Relaxed point defects in Ag2CdGeTeSe3 (P1)

Each is one defect in a periodic cell, named by the atoms that it adds and removes. Nearby atoms may have rearranged, and its site needn't be the most stable one. Unless it was free, the lattice is the bulk crystal's, which may come from another functional.

Te in place of one Ge atom (Ag12Cd6Ge5Se18Te7, charge +1, atomic moments summing to 0.7 μB), loosely relaxed in r2SCAN+rVV10:
48
Lattice="3.06 9.2574 5.6989 -3.0387 -9.3398 5.8191 12.0718 0.042 0.0218" pbc="T T T"
Se 4.517 -1.493 1.237
Se 10.573 -1.521 1.203
Te 7.548 1.841 1.553
Te 1.496 1.914 1.651
Cd 8.939 -0.22 2.791
Cd 2.918 -0.206 2.88
Ag -0.479 -2.994 3.076
Ag 5.505 -2.934 3.133
Ag 11.533 3.361 3.19
Ag 5.718 3.241 3.259
Se 10.405 -4.87 4.267
Se 10.749 1.156 4.257
Se 4.62 -4.994 4.39
Se 1.381 -1.657 4.439
Se 7.373 -1.577 4.412
Se 4.631 1.219 4.391
Se 13.487 4.621 4.46
Se 7.511 4.666 4.514
Ag 9.547 3.099 5.566
Te 0.273 -6.156 5.695
Ag 3.377 -3.049 5.681
Ag 9.26 -3.004 5.674
Ge 0.129 -0.093 5.725
Ge 6.199 0.005 5.737
Ag 3.379 3.141 5.658
Ge 12.253 6.206 5.729
Ag -2.708 -9.231 5.788
Ge 6.121 -6.21 5.807
Ge 6.209 6.222 5.764
Se 7.656 1.507 6.85
Se 1.477 1.487 6.88
Se 7.519 -4.694 6.992
Se 1.718 -4.558 7.24
Te 10.594 -1.305 7.341
Te 4.634 4.892 7.338
Te 10.597 4.96 7.291
Te 4.636 -1.281 7.362
Cd 6.082 2.796 8.498
Cd 11.871 2.791 8.483
Cd -0.073 -3.3 8.715
Cd 5.997 -3.341 8.664
Ag 2.487 0.025 8.724
Ag 8.655 0.166 8.831
Se 4.558 1.197 9.952
Se 7.759 -1.915 10.087
Se 1.631 -1.877 10.212
Se 10.447 1.472 10.241
Ag 6.438 -0.082 11.377

Ag in place of one Se atom (Ag13Cd6Ge6Se17Te6, charge +1), loosely relaxed in r2SCAN+rVV10:
48
Lattice="3.06 9.2574 5.6989 -3.0387 -9.3398 5.8191 12.0718 0.042 0.0218" pbc="T T T"
Se 10.499 -1.478 1.209
Se 4.499 -1.597 1.284
Te 1.498 1.804 1.467
Te 7.435 1.876 1.632
Cd 8.893 -0.23 2.891
Cd 2.935 -0.144 2.852
Ag -0.43 -2.965 2.998
Ag 5.559 -2.982 3.21
Ag 11.68 3.164 3.182
Ag 5.507 3.426 3.211
Se 13.463 4.807 4.194
Se -1.399 -4.883 4.443
Se 1.355 -1.565 4.423
Se 10.601 1.181 4.426
Se 4.646 1.279 4.38
Se 7.463 4.651 4.417
Se 7.353 -1.572 4.549
Se 4.412 -4.958 4.56
Ag 3.529 -2.64 5.444
Ag 3.151 3.232 5.448
Ag 9.38 3.173 5.659
Ge 12.226 6.243 5.661
Ag 9.278 -3.03 5.793
Ge 0.092 -0.049 5.79
Ge 6.166 0.063 5.822
Ge 6.189 6.17 5.751
Ge 6.06 -6.21 5.877
Ge 0.107 -6.106 5.865
Ag 2.37 -5.053 6.425
Se 1.481 1.512 6.936
Se 7.656 1.474 7.013
Se 7.501 -4.754 7.06
Te 4.567 4.822 7.255
Te 10.661 4.931 7.302
Te 10.911 -1.573 7.451
Te 4.574 -1.168 7.467
Cd 0.54 -3.794 8.287
Cd 5.945 2.759 8.532
Cd 6.014 -3.279 8.642
Ag 8.873 -0.088 8.734
Cd 12.056 2.918 8.667
Ag 2.391 0.138 8.931
Se 1.654 -2.036 10.08
Se 7.615 -1.815 10.201
Se 4.298 1.503 10.194
Se 10.381 1.562 10.209
Ag 0.308 -0.102 11.271
Ag 6.205 0.025 11.462

Ag in place of one Se atom (Ag13Cd6Ge6Se17Te6, charge -1), relaxed in r2SCAN+rVV10:
48
Lattice="3.06 9.2574 5.6989 -3.0387 -9.3398 5.8191 12.0718 0.042 0.0218" pbc="T T T"
Se 10.491 -1.476 1.158
Se 4.526 -1.588 1.42
Te 1.732 2.02 1.492
Te 7.445 1.908 1.742
Cd 2.91 -0.058 2.839
Ag -0.613 -3.085 2.933
Cd 8.936 -0.236 2.87
Ag 11.706 3.13 3.116
Ag 5.43 3.466 3.237
Ag 5.565 -3.115 3.255
Se -1.468 -5.04 4.322
Se 1.216 -1.549 4.255
Se 13.37 4.864 4.253
Se 10.578 1.208 4.443
Se 4.686 1.258 4.41
Se 7.423 -1.621 4.529
Se 7.453 4.703 4.498
Se 4.357 -5.008 4.616
Ag 3.419 -2.516 5.189
Ag 3.258 3.366 5.366
Ag -2.693 -9.064 5.706
Ge 0.378 -6.003 5.656
Ag 9.386 -3.09 5.694
Ag 9.347 3.188 5.678
Ge 12.113 6.263 5.694
Ge 0.059 -0.078 5.766
Ge 6.188 -0.011 5.793
Ge 6.188 6.266 5.811
Ag 3.098 -9.164 5.851
Ge 6.035 -6.226 5.905
Ag 2.399 -4.745 6.593
Se 1.49 1.473 6.855
Se 7.522 -4.76 7.042
Se 7.665 1.396 7.017
Te 4.567 -1.318 7.336
Te 4.609 4.837 7.312
Te 10.955 -1.658 7.433
Te 10.629 4.897 7.384
Cd 5.951 2.688 8.548
Cd 0.624 -3.84 8.57
Ag 8.929 -0.244 8.632
Cd 12.01 2.779 8.623
Cd 6.017 -3.329 8.673
Ag 2.41 0.039 8.795
Se 4.324 1.333 10.087
Se 7.526 -1.761 10.234
Se 10.311 1.5 10.222
Se 1.567 -1.876 10.304

Ag in place of one Se atom (Ag13Cd6Ge6Se17Te6, charge -3), relaxed in r2SCAN+rVV10:
48
Lattice="3.06 9.2574 5.6989 -3.0387 -9.3398 5.8191 12.0718 0.042 0.0218" pbc="T T T"
Se 10.641 -1.567 1.13
Se 4.582 -1.866 1.389
Te 1.551 1.585 1.393
Te 7.456 1.806 1.462
Cd 9.126 -0.068 2.703
Ag -0.126 -3 2.902
Cd 3.211 -0.185 2.861
Ag 12.118 3.424 2.856
Ag 5.721 3.558 2.983
Ag 6.005 -3.122 3.167
Se 10.872 1.396 4.095
Se 1.663 4.983 4.127
Se 4.927 1.253 4.178
Se -1.297 -4.962 4.318
Se 7.679 -1.487 4.288
Se 1.502 -1.56 4.376
Se 4.52 -4.782 4.491
Se 7.628 4.278 4.639
Ag 3.464 3.168 5.173
Ag 9.025 -3.389 5.485
Ge 0.148 0.028 5.526
Ge 6.202 5.934 5.708
Ge 12.27 6.156 5.655
Ag 9.163 9.106 5.728
Ge 0.089 -6.222 5.83
Ge 5.999 -6.135 5.79
Ag 9.38 2.645 5.838
Ge 6.055 -0.312 5.856
Ag 2.974 -3.262 6.067
Se 1.537 1.646 6.584
Te 10.514 -1.388 6.829
Se 7.362 -4.673 7.109
Se 7.546 1.297 7.126
Te 10.733 4.699 7.152
Se 1.015 -4.607 7.251
Te 4.624 4.528 7.273
Te 4.071 -1.452 7.836
Cd 12.189 2.819 8.613
Ag 9.028 -0.06 8.799
Cd 6.111 2.712 8.751
Cd 5.787 -3.366 8.86
Ag 2.021 0.558 8.869
Cd -0.245 -1.966 9.149
Ag 2.321 -1.842 9.903
Se 7.715 -1.888 10.147
Se 4.323 1.417 10.222
Se 10.46 1.642 10.252
Ag 0.4 -0.229 11.131

Ag in place of one Se atom (Ag13Cd6Ge6Se17Te6, charge -2, atomic moments summing to 0.7 μB), loosely relaxed in r2SCAN+rVV10:
48
Lattice="3.06 9.2574 5.6989 -3.0387 -9.3398 5.8191 12.0718 0.042 0.0218" pbc="T T T"
Se 10.576 -1.542 1.172
Se 4.63 -1.823 1.374
Te 1.546 1.583 1.379
Te 7.444 1.763 1.476
Cd 3.154 -0.24 2.844
Cd 8.998 -0.148 2.809
Ag -0.158 -2.969 2.911
Ag 12.099 3.373 2.917
Ag 5.751 3.541 2.995
Ag 5.91 -3.135 3.206
Se 10.853 1.32 4.079
Se 4.857 1.251 4.201
Se 13.712 5.002 4.176
Se -1.272 -4.975 4.3
Se 1.498 -1.592 4.417
Se 4.505 -4.848 4.531
Se 7.526 -1.533 4.471
Se 7.68 4.291 4.584
Ag 3.464 3.21 5.22
Ag 9.097 -3.408 5.534
Ge 0.142 0.009 5.55
Ge 6.311 5.992 5.644
Ge 12.258 6.165 5.668
Ag 9.181 9.121 5.663
Ge 0.095 -6.227 5.833
Ge 6.006 -6.213 5.795
Ag 9.459 2.701 5.78
Ge 6.036 -0.127 5.874
Ag 2.998 -3.274 6.095
Se 1.505 1.66 6.588
Te 10.513 -1.379 6.881
Se 7.413 -4.765 7.07
Se 7.525 1.383 7.094
Te 4.661 4.67 7.213
Te 10.707 4.74 7.191
Se 1.034 -4.623 7.275
Te 4.259 -1.419 7.711
Cd 12.153 2.831 8.621
Cd 6.03 2.787 8.719
Cd 5.889 -3.418 8.786
Ag 8.966 -0.037 8.767
Ag 2.022 0.612 8.873
Cd -0.214 -2.047 9.154
Ag 2.394 -1.809 9.802
Se 7.716 -1.9 10.122
Se 4.316 1.419 10.193
Se 10.453 1.578 10.23
Ag 0.431 -0.258 11.1

Ag in place of one Te atom (Ag13Cd6Ge6Se18Te5, charge +1), loosely relaxed in r2SCAN+rVV10:
48
Lattice="3.06 9.2574 5.6989 -3.0387 -9.3398 5.8191 12.0718 0.042 0.0218" pbc="T T T"
Se 4.471 -1.477 1.226
Se 10.493 -1.684 1.359
Ag 1.134 1.89 1.58
Te 7.577 1.88 1.572
Cd 8.886 -0.202 2.813
Cd 2.89 -0.044 2.766
Ag 5.677 -2.857 3.036
Ag 5.664 3.462 3.018
Ag -0.379 -3.059 3.23
Ag 11.52 3.474 3.326
Se 10.881 1.157 4.12
Se 4.753 1.267 4.189
Se -1.404 -5.089 4.428
Se 4.771 -4.952 4.364
Se 1.439 -1.548 4.366
Se 13.568 4.639 4.447
Se 7.495 4.681 4.441
Se 7.445 -1.576 4.501
Ag 9.433 2.922 5.475
Ag 3.253 -3.174 5.604
Ag 9.441 -3.079 5.637
Ag 3.456 3.016 5.623
Ge 0.183 -0.034 5.725
Ge 6.138 -0.006 5.73
Ge 12.198 6.147 5.701
Ge 6.194 6.204 5.736
Ge 6.179 -6.187 5.859
Ge -0.068 -6.383 5.986
Se 1.55 1.491 6.911
Se 1.353 -4.696 6.954
Se 7.649 -4.713 7.023
Se 7.516 1.515 6.951
Te 10.531 4.807 7.177
Te 4.563 -1.371 7.262
Te 10.613 -1.245 7.301
Te 4.596 4.865 7.29
Cd 12.05 2.909 8.55
Cd 6.054 -3.308 8.644
Cd -0.026 -3.259 8.668
Cd 6.009 2.883 8.689
Ag 2.786 0.191 8.801
Ag 8.75 0.258 8.867
Se 7.786 -1.851 10.088
Se 1.738 -1.821 10.121
Se 4.437 1.51 10.325
Se 10.582 1.532 10.297
Ag 0.07 -0.3 11.365
Ag 6.402 -0.056 11.416

Ag in place of one Te atom (Ag13Cd6Ge6Se18Te5, charge -1), loosely relaxed in r2SCAN+rVV10:
48
Lattice="3.06 9.2574 5.6989 -3.0387 -9.3398 5.8191 12.0718 0.042 0.0218" pbc="T T T"
Ag 6.133 -0.018 0.085
Se 10.535 -1.569 1.177
Se 4.235 -1.469 1.404
Te 7.596 1.862 1.578
Cd 1.926 -0.025 2.226
Cd 8.939 -0.257 2.801
Ag -0.111 -2.795 2.982
Ag 5.675 -2.818 3.048
Ag 5.538 3.234 3.275
Ag 11.475 3.339 3.559
Se 4.635 0.977 4.089
Se -1.169 -4.844 4.214
Se 7.508 4.712 4.318
Se 4.853 -4.968 4.357
Se 10.647 1.1 4.423
Se 13.55 4.649 4.433
Se 7.475 -1.59 4.523
Se 1.576 -1.463 4.461
Ag 3.539 2.848 5.525
Ag 9.479 -3.109 5.583
Ag 9.256 3.019 5.602
Ag 3.364 -3.204 5.68
Ge 6.121 0.014 5.694
Ge 6.24 6.207 5.7
Ge 12.191 6.173 5.701
Ag -2.761 -9.307 5.802
Ge 6.235 -6.302 5.803
Ge 0.17 -0.079 5.792
Ge -0.071 -6.173 6.033
Se 1.557 1.477 6.942
Se 7.806 -4.921 7.022
Se 1.641 -4.714 7.038
Se 7.46 1.524 6.986
Ag -2.229 -7.052 7.182
Te 4.621 4.774 7.162
Te 10.557 4.84 7.226
Te 4.673 -1.413 7.292
Te 10.675 -1.396 7.367
Cd 6.252 -3.348 8.604
Cd 12.189 3.027 8.629
Cd 0.135 -3.362 8.673
Ag 8.788 0.146 8.737
Ag 2.84 0.157 8.8
Cd 5.978 2.886 8.779
Se 1.733 -1.83 10.146
Se 7.696 -1.779 10.188
Se 10.62 1.492 10.152
Se 4.404 1.562 10.367

Ag in place of one Te atom (Ag13Cd6Ge6Se18Te5, charge -3), loosely relaxed in r2SCAN+rVV10:
48
Lattice="3.06 9.2574 5.6989 -3.0387 -9.3398 5.8191 12.0718 0.042 0.0218" pbc="T T T"
Ag 5.884 0.129 0.318
Ag 0.167 0.474 0.339
Se 10.528 -1.443 1.23
Se 4.185 -1.617 1.527
Te 7.603 1.892 1.682
Ag 1.549 2.282 1.862
Cd 1.881 -0.326 2.302
Ag 6.015 -2.889 2.876
Ag -0.108 -2.797 2.916
Cd 8.943 -0.28 2.875
Ag 5.446 3.26 3.168
Ag 11.427 3.192 3.402
Se 1.832 3.932 3.844
Se 4.755 0.922 4.053
Se 4.9 -4.942 4.28
Se -1.258 -4.723 4.294
Se 7.399 4.787 4.277
Se 7.531 -1.654 4.627
Se 1.48 -1.552 4.618
Se 10.56 1.111 4.593
Ge 12.435 6.363 5.229
Ag 3.508 2.728 5.483
Ag 3.585 -3.118 5.608
Ag 9.229 3.24 5.553
Ge 6.184 0.012 5.701
Ge 6.13 6.163 5.741
Ge 6.183 -6.202 5.867
Ge 0.012 -6.12 5.93
Ag 9.415 -3.173 5.899
Ge 0.115 -0.075 5.892
Se 1.788 -4.667 6.838
Se 7.553 1.557 6.917
Te 10.802 4.966 6.956
Se 1.539 1.429 7.075
Se 7.565 -4.732 7.196
Te 4.557 4.649 7.183
Te 4.574 -1.237 7.29
Te 10.716 -1.416 7.56
Cd 0.268 -3.523 8.629
Cd 12.155 3.178 8.589
Cd 6.084 2.84 8.734
Cd 6.153 -3.033 8.752
Ag 8.792 0.178 8.772
Ag 2.633 0.027 9.034
Se 10.625 1.652 10.204
Se 7.49 -1.443 10.341
Se 4.402 1.575 10.258
Se 1.489 -1.876 10.363

Ag in place of one Te atom (Ag13Cd6Ge6Se18Te5, charge -2, atomic moments summing to 0.7 μB), loosely relaxed in r2SCAN+rVV10:
48
Lattice="3.06 9.2574 5.6989 -3.0387 -9.3398 5.8191 12.0718 0.042 0.0218" pbc="T T T"
Ag 6.093 0.088 0.126
Ag 0.265 0.563 0.412
Se 10.65 -1.467 1.159
Se 4.273 -1.559 1.42
Te 7.64 1.847 1.656
Ag 1.505 2.412 2.022
Cd 2.085 -0.187 2.34
Cd 9.016 -0.319 2.811
Ag -0.201 -2.843 2.982
Ag 5.723 -2.892 3.092
Ag 5.491 3.263 3.129
Ag 11.279 3.228 3.367
Se 1.655 4.218 3.99
Se 4.704 0.983 4.06
Se 4.802 -5.025 4.328
Se -1.253 -4.84 4.286
Se 7.428 4.755 4.29
Se 1.484 -1.548 4.54
Se 7.504 -1.614 4.551
Se 10.563 1.11 4.557
Ag 3.492 2.863 5.395
Ge 12.356 6.167 5.524
Ag 3.548 -3.101 5.6
Ag 9.247 3.198 5.585
Ag 9.468 -3.108 5.732
Ge 6.176 0.036 5.681
Ge 6.159 6.182 5.724
Ge 0.15 -0.063 5.845
Ge 6.196 -6.231 5.859
Ge 0.017 -6.135 5.994
Se 1.761 -4.639 6.877
Se 1.56 1.459 7.01
Se 7.546 1.534 6.956
Se 7.615 -4.731 7.091
Te 4.573 4.708 7.183
Te 10.641 4.932 7.182
Te 4.607 -1.253 7.287
Te 10.726 -1.403 7.471
Cd 0.278 -3.424 8.646
Cd 12.127 3.06 8.609
Cd 6.138 -3.141 8.681
Cd 5.979 2.797 8.707
Ag 8.81 0.151 8.782
Ag 2.644 0.061 8.955
Se 10.624 1.563 10.248
Se 7.641 -1.667 10.256
Se 4.375 1.531 10.313
Se 1.539 -1.815 10.367

Ag in place of one Cd atom (Ag13Cd5Ge6Se18Te6, charge -1), relaxed in r2SCAN+rVV10:
48
Lattice="3.06 9.2574 5.6989 -3.0387 -9.3398 5.8191 12.0718 0.042 0.0218" pbc="T T T"
Se 4.517 -1.543 1.232
Se 10.549 -1.537 1.199
Te 1.549 1.83 1.529
Te 7.592 1.844 1.564
Cd 2.939 -0.188 2.856
Cd 9.009 -0.195 2.856
Ag 5.608 3.302 3.043
Ag -0.424 -2.936 3.096
Ag 5.626 -2.916 3.12
Ag 11.668 3.325 3.092
Se 4.672 1.25 4.336
Se 10.71 1.261 4.338
Se -1.376 -4.989 4.366
Se 4.662 -4.964 4.383
Se 7.438 4.64 4.433
Se 13.477 4.656 4.424
Se 1.373 -1.562 4.46
Se 7.44 -1.557 4.482
Ag 3.315 3.122 5.629
Ag 9.385 3.127 5.637
Ag 3.29 -3.103 5.67
Ag 9.407 -3.047 5.705
Ge 6.17 6.234 5.695
Ge 12.231 6.172 5.717
Ge 0.135 -6.208 5.792
Ge 6.149 -6.208 5.797
Ge 0.085 -0.031 5.777
Ge 6.153 -0.002 5.751
Se 1.522 1.475 6.939
Se 7.545 1.511 6.943
Se 1.481 -4.688 6.961
Se 7.535 -4.678 6.977
Te 4.563 -1.312 7.329
Te 4.606 4.897 7.289
Te 10.632 4.898 7.321
Te 10.674 -1.32 7.403
Ag -0.075 -3.435 8.617
Cd 5.981 -3.341 8.645
Cd 6.001 2.869 8.596
Cd 12.052 2.864 8.611
Ag 8.67 0.102 8.799
Ag 2.592 0.094 8.873
Se 1.624 -1.97 10.075
Se 7.693 -1.902 10.133
Se 4.43 1.474 10.179
Se 10.46 1.487 10.202
Ag 0.371 -0.063 11.367
Ag 6.358 -0.03 11.413

Cd in place of one Se atom (Ag12Cd7Ge6Se17Te6, charge +2), loosely relaxed in r2SCAN+rVV10:
48
Lattice="3.06 9.2574 5.6989 -3.0387 -9.3398 5.8191 12.0718 0.042 0.0218" pbc="T T T"
Se 10.56 -1.679 1.252
Se 4.604 -1.61 1.267
Te 1.577 1.604 1.457
Te 7.576 1.82 1.568
Cd 9 -0.203 2.827
Cd 3.044 -0.291 2.92
Ag 11.867 3.214 3.005
Ag -0.302 -3.027 3.147
Ag 5.756 -2.961 3.136
Ag 5.692 3.289 3.119
Se 4.688 1.219 4.336
Se 10.751 1.228 4.269
Se 4.654 -4.903 4.414
Se 13.574 4.628 4.434
Se -1.424 -4.945 4.45
Se 1.401 -1.6 4.507
Se 7.482 -1.576 4.503
Se 7.471 4.61 4.476
Ag 9.416 3.028 5.557
Ag 3.204 -3.18 5.727
Ge 0.098 -0.038 5.717
Ge 6.142 -0.032 5.747
Ag 3.379 3.052 5.686
Ge 6.25 6.19 5.736
Ge 12.206 6.162 5.667
Ge 0.062 -6.256 5.781
Ge 6.105 -6.169 5.835
Ag 9.364 -3.026 5.815
Ag 8.795 -9.09 5.86
Se 7.537 1.514 6.88
Se 1.414 1.558 6.905
Se 7.576 -4.74 7.023
Se 1.44 -4.769 7.058
Te 10.583 4.874 7.198
Te 4.608 -1.439 7.326
Te 4.636 4.885 7.283
Te 10.571 -1.173 7.422
Cd -0.276 -3.396 8.427
Ag 2.974 0.434 8.507
Cd 6.09 2.862 8.614
Cd 12.026 2.987 8.629
Cd 6.025 -3.431 8.668
Ag 8.463 0.19 8.856
Se 7.712 -1.923 10.077
Cd 1.584 -1.491 10.058
Se 10.31 1.612 10.057
Se 4.5 1.49 10.239
Ag 6.403 -0.113 11.467

Cd in place of one Se atom (Ag12Cd7Ge6Se17Te6, charge -2), loosely relaxed in r2SCAN+rVV10:
48
Lattice="3.06 9.2574 5.6989 -3.0387 -9.3398 5.8191 12.0718 0.042 0.0218" pbc="T T T"
Se 10.549 -1.641 1.145
Te 1.452 1.419 1.215
Se 4.635 -1.747 1.48
Te 7.462 1.857 1.531
Cd 9.121 -0.066 2.697
Ag 12.104 3.241 2.776
Cd 3.14 -0.113 2.899
Ag -0.21 -2.922 3.016
Ag 5.754 3.613 3.021
Ag 5.981 -3.055 3.302
Se 4.827 1.36 4.208
Se 10.841 1.353 4.164
Se -1.337 -4.956 4.311
Se 7.64 -1.393 4.332
Se 13.571 4.789 4.287
Se 1.489 -1.538 4.445
Se 4.529 -4.747 4.562
Se 7.59 4.379 4.685
Ag 9.038 -3.299 5.486
Ag 3.418 3.118 5.466
Ge 0.084 -0.024 5.614
Ge 12.16 6.091 5.698
Ge 6.299 6.155 5.723
Ge 6.005 -6.126 5.835
Ge 6.027 -0.189 5.825
Ag 9.359 2.686 5.826
Ag 9.309 9.08 5.805
Ge -0.025 -6.227 5.851
Ag 2.782 -3.397 6.056
Se 1.377 1.661 6.704
Te 10.407 -1.332 6.955
Se 7.423 -4.685 7.097
Se 7.466 1.423 7.111
Te 10.604 4.723 7.226
Te 4.628 4.786 7.25
Se 0.894 -4.655 7.355
Te 4.142 -1.62 7.683
Ag 2.992 0.813 8.456
Cd 12.078 2.837 8.684
Cd 6.085 2.93 8.697
Ag 8.873 0.078 8.818
Cd 5.898 -3.43 8.898
Cd -0.331 -2.426 9.103
Cd 2.246 -1.666 9.705
Se 7.721 -1.892 10.128
Se 10.411 1.602 10.284
Se 4.512 1.557 10.355
Ag 0.176 -0.46 10.996

Cd in place of one Se atom (Ag12Cd7Ge6Se17Te6, charge +1, atomic moments summing to 0.6 μB), relaxed in r2SCAN+rVV10:
48
Lattice="3.06 9.2574 5.6989 -3.0387 -9.3398 5.8191 12.0718 0.042 0.0218" pbc="T T T"
Se 10.544 -1.663 1.261
Se 4.662 -1.641 1.308
Te 1.561 1.611 1.48
Te 7.555 1.813 1.558
Cd 8.973 -0.208 2.833
Cd 3.065 -0.305 2.883
Ag 11.872 3.234 3.02
Ag -0.271 -3.046 3.099
Ag 5.712 3.3 3.147
Ag 5.765 -3.017 3.184
Se 10.752 1.222 4.235
Se 4.689 1.209 4.331
Se -1.391 -4.964 4.422
Se 13.595 4.673 4.397
Se 4.611 -4.909 4.461
Se 1.414 -1.606 4.481
Se 7.458 -1.567 4.517
Se 7.536 4.562 4.503
Ag 9.443 2.978 5.591
Ag 3.408 3.081 5.641
Ge 0.093 -0.048 5.686
Ge 6.275 6.224 5.681
Ge 12.217 6.151 5.671
Ag 8.84 -9.122 5.826
Ge 0.057 -6.251 5.816
Ge 6.093 -6.175 5.839
Ag 3.173 -3.168 5.789
Ag 9.32 -3.102 5.755
Ge 6.128 -0.027 5.772
Se 1.409 1.591 6.811
Se 7.499 1.528 6.917
Se 7.556 -4.741 7.032
Se 1.401 -4.754 7.119
Te 10.609 4.858 7.215
Te 10.474 -1.165 7.289
Te 4.674 4.869 7.261
Te 4.59 -1.41 7.366
Cd -0.218 -3.211 8.494
Ag 2.923 0.502 8.495
Cd 12.056 2.949 8.623
Cd 5.999 -3.436 8.681
Cd 6.031 2.866 8.653
Ag 8.478 0.188 8.865
Cd 1.619 -1.482 10.011
Se 7.726 -1.937 10.069
Se 10.317 1.612 10.071
Se 4.472 1.469 10.279
Ag 6.404 -0.147 11.471

Cd in place of one Te atom (Ag12Cd7Ge6Se18Te5, charge +2), loosely relaxed in r2SCAN+rVV10:
48
Lattice="3.06 9.2574 5.6989 -3.0387 -9.3398 5.8191 12.0718 0.042 0.0218" pbc="T T T"
Se 4.483 -1.463 1.176
Se 10.446 -1.668 1.35
Cd 1.171 1.766 1.504
Te 7.567 1.879 1.55
Cd 8.858 -0.186 2.829
Ag 5.67 -2.832 3.012
Cd 3.049 -0.281 2.987
Ag 5.669 3.423 3.011
Ag -0.37 -3.02 3.148
Ag 11.575 3.389 3.297
Se 10.842 1.138 4.166
Se 4.765 1.275 4.243
Se -1.434 -5.01 4.378
Se 4.781 -4.92 4.374
Se 13.557 4.64 4.449
Se 7.47 4.668 4.432
Se 1.393 -1.624 4.459
Se 7.419 -1.572 4.501
Ag 9.398 2.929 5.48
Ag 3.423 3.034 5.628
Ag 3.313 -3.167 5.657
Ag 9.359 -3.082 5.658
Ge 12.165 6.144 5.691
Ge 6.183 6.205 5.72
Ge 0.041 -6.212 5.815
Ge 0.158 -0.04 5.763
Ge 6.153 -0.012 5.777
Ge 6.176 -6.173 5.866
Se 1.555 1.479 6.912
Se 1.386 -4.647 6.984
Se 7.571 1.485 6.975
Se 7.648 -4.724 7.055
Te 10.507 4.81 7.17
Te 4.569 -1.349 7.312
Te 10.559 -1.248 7.302
Te 4.602 4.872 7.28
Cd 12.042 2.917 8.496
Cd 6.087 2.925 8.631
Cd 6.035 -3.322 8.652
Cd -0.07 -3.23 8.672
Ag 2.772 0.208 8.823
Ag 8.782 0.247 8.933
Se 7.763 -1.859 10.078
Se 1.731 -1.817 10.106
Se 4.462 1.56 10.264
Se 10.611 1.572 10.299
Ag 0.008 -0.346 11.318
Ag 6.397 -0.03 11.375

Cd in place of one Te atom (Ag12Cd7Ge6Se18Te5, charge +1, atomic moments summing to 0.6 μB), relaxed in r2SCAN+rVV10:
48
Lattice="3.06 9.2574 5.6989 -3.0387 -9.3398 5.8191 12.0718 0.042 0.0218" pbc="T T T"
Se 4.468 -1.459 1.206
Se 10.457 -1.646 1.301
Cd 1.206 1.689 1.59
Te 7.577 1.87 1.553
Cd 8.877 -0.207 2.828
Cd 2.913 -0.22 2.925
Ag 5.667 -2.832 3.021
Ag 5.668 3.413 3.023
Ag -0.343 -2.974 3.112
Ag 11.568 3.359 3.3
Se 10.775 1.137 4.234
Se 4.736 1.252 4.216
Se -1.388 -4.971 4.339
Se 4.798 -4.938 4.358
Se 13.555 4.636 4.427
Se 7.476 4.685 4.426
Se 1.404 -1.639 4.504
Se 7.427 -1.582 4.508
Ag 9.384 2.964 5.516
Ag 3.413 3.022 5.614
Ag 3.346 -3.193 5.667
Ag 9.387 -3.095 5.656
Ge 6.143 -0.006 5.748
Ge 12.172 6.141 5.685
Ge 6.194 6.219 5.722
Ge 0.14 -0.056 5.769
Ge -0.002 -6.226 5.875
Ge 6.189 -6.186 5.859
Se 1.537 1.475 6.916
Se 1.434 -4.643 6.975
Se 7.543 1.501 6.954
Se 7.654 -4.735 7.057
Te 10.52 4.824 7.187
Te 4.571 -1.343 7.298
Te 10.565 -1.27 7.329
Te 4.605 4.871 7.261
Cd 12.071 2.942 8.534
Cd 6.042 -3.313 8.639
Cd 6.061 2.914 8.641
Cd -0.03 -3.257 8.651
Ag 2.775 0.213 8.827
Ag 8.754 0.256 8.899
Se 7.755 -1.855 10.085
Se 1.735 -1.82 10.1
Se 4.466 1.579 10.259
Se 10.597 1.557 10.274
Ag 0.062 -0.302 11.33
Ag 6.372 -0.02 11.364

Cd in place of one Ag atom (Ag11Cd7Ge6Se18Te6, charge +1), loosely relaxed in r2SCAN+rVV10:
48
Lattice="3.06 9.2574 5.6989 -3.0387 -9.3398 5.8191 12.0718 0.042 0.0218" pbc="T T T"
Se 4.503 -1.572 1.201
Se 10.551 -1.537 1.202
Te 7.639 1.743 1.501
Te 1.535 1.819 1.551
Cd 2.925 -0.23 2.818
Cd 9.044 -0.241 2.919
Cd 5.763 3.223 3.023
Ag -0.426 -2.918 3.096
Ag 5.604 -2.922 3.108
Ag 11.659 3.308 3.073
Se 4.643 1.238 4.348
Se 10.741 1.244 4.33
Se -1.36 -4.975 4.37
Se 4.629 -4.949 4.39
Se 13.464 4.64 4.444
Se 7.478 4.653 4.443
Se 1.401 -1.594 4.468
Se 7.409 -1.572 4.471
Ag 9.433 3.091 5.645
Ag 3.336 -3.075 5.688
Ag 9.368 -3.072 5.672
Ge 0.134 -0.034 5.748
Ag 3.303 3.101 5.656
Ge 6.139 6.197 5.726
Ge 12.208 6.204 5.732
Ge 0.088 -6.251 5.781
Ge 6.142 -6.169 5.776
Ge 6.194 0.001 5.769
Se 7.577 1.522 6.938
Se 1.476 -4.701 7.008
Se 7.532 -4.68 6.982
Se 1.501 1.488 6.95
Te 4.568 -1.264 7.333
Te 10.585 -1.265 7.334
Te 4.574 4.874 7.298
Te 10.619 4.906 7.31
Cd -0.123 -3.326 8.648
Cd 5.99 -3.301 8.599
Cd 6.012 2.852 8.587
Cd 12.034 2.886 8.624
Ag 2.596 0.131 8.846
Ag 8.642 0.15 8.86
Se 1.649 -1.924 10.092
Se 7.695 -1.906 10.114
Se 4.426 1.48 10.184
Se 10.452 1.508 10.217
Ag 0.321 -0.058 11.397
Ag 6.303 -0.067 11.37
